Relaxed surfaces of Ag2HgSnS4 (Pmn21)

Miller indices refer to the conventional cell with roughly a = 8.2 Å, b = 7.3 Å, c = 6.9 Å. A slab's termination, or an adsorbate's site, needn't be the most stable one. Unless it was free, the lattice is the bulk crystal's, which may come from another functional.

A (010) slab (8 Ag, 4 Hg, 16 S and 4 Sn atoms), relaxed in r2SCAN+rVV10:
32
Lattice="6.7723 0 0 0 8.0028 0 0 0 26.4005" pbc="T T F"
S 5.96 2.083 7.036
S 5.96 5.92 7.036
Ag 3.672 1.924 7.845
Ag 3.672 6.079 7.845
S 2.309 4.001 8.286
Sn 6.651 4.001 8.331
Hg 6.42 0 8.424
S 2.338 0 8.667
S 5.837 4.001 10.607
Hg 3.252 4.001 10.656
Sn 3.262 0 10.894
S 5.68 0 10.862
Ag 0.003 2.04 11.915
Ag 0.003 5.963 11.915
S 2.509 1.969 12.079
S 2.509 6.034 12.079
S 5.895 2.033 14.322
S 5.895 5.97 14.322
Ag 3.389 1.961 14.485
Ag 3.389 6.041 14.485
S 2.294 4.001 15.539
Sn 6.648 4.001 15.507
Hg 6.638 0 15.745
S 2.451 0 15.793
S 5.724 4.001 17.733
Hg 3.034 4.001 17.977
Sn 3.264 0 18.069
S 5.695 0 18.114
Ag 0.285 2.077 18.555
Ag 0.285 5.925 18.555
S 2.574 1.919 19.365
S 2.574 6.084 19.365

A (230) slab (24 Ag, 12 Hg, 48 S and 12 Sn atoms), relaxed in r2SCAN+rVV10 with the first 64 atoms held:
96
Lattice="6.7723 0 0 0 27.969 0 0 0 28.7742" pbc="T T F"
Hg 3.294 2.136 11.187
S 5.862 2.137 11.189
S 2.328 11.485 11.231
Ag 0.012 4.499 11.311
S 2.521 4.598 11.298
Ag 3.398 9.179 11.342
S 5.907 9.237 11.26
Sn 6.688 11.527 11.302
Sn 3.302 16.196 11.315
Ag 0.012 18.545 11.274
S 5.907 23.125 11.318
Ag 3.398 23.225 11.305
S 5.715 16.239 11.385
S 2.521 18.486 11.356
S 2.476 25.586 11.427
Hg 6.68 25.588 11.429
Hg 3.294 12.685 13.24
S 5.862 12.687 13.242
Ag 0.012 1.125 13.327
S 5.907 19.787 13.313
S 2.328 22.035 13.284
S 2.521 1.067 13.409
S 5.907 5.706 13.371
Ag 3.398 5.805 13.358
Ag 0.012 15.049 13.363
S 2.521 15.148 13.351
Ag 3.398 19.729 13.395
Sn 6.688 22.077 13.354
Sn 3.302 26.746 13.367
S 5.715 26.788 13.438
S 2.476 8.167 13.479
Hg 6.68 8.169 13.482
S 2.328 4.615 15.336
Hg 3.294 23.235 15.292
S 5.862 23.237 15.295
Ag 3.398 2.309 15.447
S 5.907 2.368 15.366
Sn 6.688 4.658 15.407
Sn 3.302 9.327 15.42
Ag 0.012 11.675 15.38
S 5.907 16.256 15.424
Ag 3.398 16.355 15.411
Ag 0.012 25.598 15.416
S 2.521 25.698 15.403
S 5.715 9.369 15.49
S 2.521 11.617 15.461
S 2.476 18.717 15.532
Hg 6.68 18.718 15.535
Hg 3.294 5.816 17.345
S 5.862 5.817 17.348
S 5.907 12.918 17.418
S 2.328 15.165 17.389
Ag 0.012 22.225 17.432
Ag 0.012 8.179 17.469
S 2.521 8.279 17.456
Ag 3.398 12.859 17.5
Sn 6.688 15.207 17.46
Sn 3.302 19.877 17.473
S 5.715 19.919 17.543
S 2.521 22.166 17.514
S 5.907 26.805 17.476
Ag 3.398 26.905 17.463
S 2.476 1.298 17.585
Hg 6.68 1.299 17.587
S 5.935 1.928 7.241
S 2.507 4.767 7.268
Ag 3.67 2.668 7.737
Hg 0.227 4.07 7.893
S 2.315 0.992 9.103
S 5.989 26.535 9.143
S 2.733 8.085 9.168
S 5.952 12.512 9.218
S 2.527 15.195 9.243
Sn 6.662 0.854 9.292
Sn 3.324 5.808 9.316
S 5.768 5.772 9.281
Ag 0.436 7.723 9.798
Ag 3.626 13.04 9.774
Ag 3.678 27.003 9.754
Hg 0.204 14.691 9.885
Hg 3.59 16.713 18.889
Ag 0.292 4.401 19.02
Ag 0.24 18.364 19
Ag 3.822 23.681 18.976
Sn 3.276 2.581 19.483
S 5.913 16.209 19.531
S 2.382 25.631 19.493
Sn 6.71 25.596 19.458
S 2.603 4.868 19.631
S 2.566 18.892 19.557
S 6.119 23.319 19.606
S 5.701 2.443 19.671
Hg 3.613 27.334 20.881
Ag 0.283 0.767 21.037
S 2.548 1.507 21.533
S 5.893 26.637 21.506
